Crystal record: FrRb3I4 (Cmmm)

FrRb3I4 was derived from FrK3Cl4 (Cmmm; itself a constructed crystal) by replacing Cl by I, then replacing K by Rb.

How was it computed?
Our DFT code relaxed the cell in r2SCAN, with our DFT code's soft PAW datasets, plane waves to 500 eV, Gaussian smearing of 0.02 eV. That geometry also served for the hybrid HSE06 (VASP). A copy was also relaxed with PBEsol (our DFT code).

Computing times, on virtual CPUs of a shared AMD EPYC server
Method | k-points | One run
r2SCAN (our DFT code) | 3×3×5 | 65 s on 1 CPU
PBEsol (our DFT code) | 3×3×5 | 32 s on 1 CPU
r2SCAN+D3(BJ)-ATM (our DFT code) | 3×3×5 | 34 s on 1 CPU
TASK (VASP) | 3×3×5 | not given
HSE06 (VASP) | 2×2×3 | not given
DD-RSH-CAM (VASP) | 2×2×3 | not given
HSE06+BSE (VASP) | 3×3×5 | not given
One run is the wall time to compute the 8-atom cell from scratch, at fixed geometry with those k-points, plus any analysis of its bands, orbitals and charges, which differs between methods. One run of DD-RSH-CAM (VASP) leaves out the run for its permittivity. The time of a method with +BSE in its name includes its semilocal bands and screening, but not the run whose gap it borrows.

Spin-orbit coupling is left out of the properties listed below, though the crystal holds I. The formation energy's elemental references include the I2 molecule.

Where are the atoms?
data_FrRb3I4
_symmetry_space_group_name_H-M 'Cmmm'
_symmetry_Int_Tables_number 65
_cell_length_a 10.699
_cell_length_b 15.092
_cell_length_c 5.32
_cell_angle_alpha 90
_cell_angle_beta 90
_cell_angle_gamma 90
loop_
_atom_site_label
_atom_site_fract_x
_atom_site_fract_y
_atom_site_fract_z
I1 0.264 0 0.5
I2 0 0.2567 0
Rb1 0 0.5 0
Rb2 0.25 0.25 0.5
Fr1 0 0 0

Fr has 6 I at 3.87 to 3.88 Å; Rb has 6 I at 3.67 to 3.78 Å.

What is known of its stability?
At 0 K, r2SCAN finds a vibration that is very soft or unstable.

What does the calculation predict?
Property | r2SCAN | HSE06 | PBEsol
Band gap (eV) | 4.29 | 4.69 | 3.67
Formation energy (eV/atom) | −1.837 | n/a | −1.635
Volume per atom (Å³) | 53.69 | n/a | 51.16
Bulk modulus (GPa) | n/a | n/a | 11
Harmonic-mean electron mass (m_e) | 0.343 | n/a | 0.319
Harmonic-mean hole mass (m_e) | 1.23 | n/a | 1.06

In r2SCAN the gap is direct; the valence edge is mainly I p. TASK in the program VASP disagrees on the band gap, giving 6.81 eV. The hybrid DD-RSH-CAM in the program VASP disagrees on the band gap, giving 6.40 eV. Excitons were added by the Bethe-Salpeter equation (HSE06+BSE, in VASP), on PBEsol bands moved rigidly to the gap of HSE06. The equation's k-mesh and limited bands can put its refractive index 5% off, or 10% near the absorption edge. HSE06's gap is often 1 to 3 eV too narrow in a wide-gap crystal, and about 1 eV in a thin film, which puts the excitons too low by as much, and an index up to 15% too high. In HSE06+BSE, the mean refractive index at 589 nm is 1.91.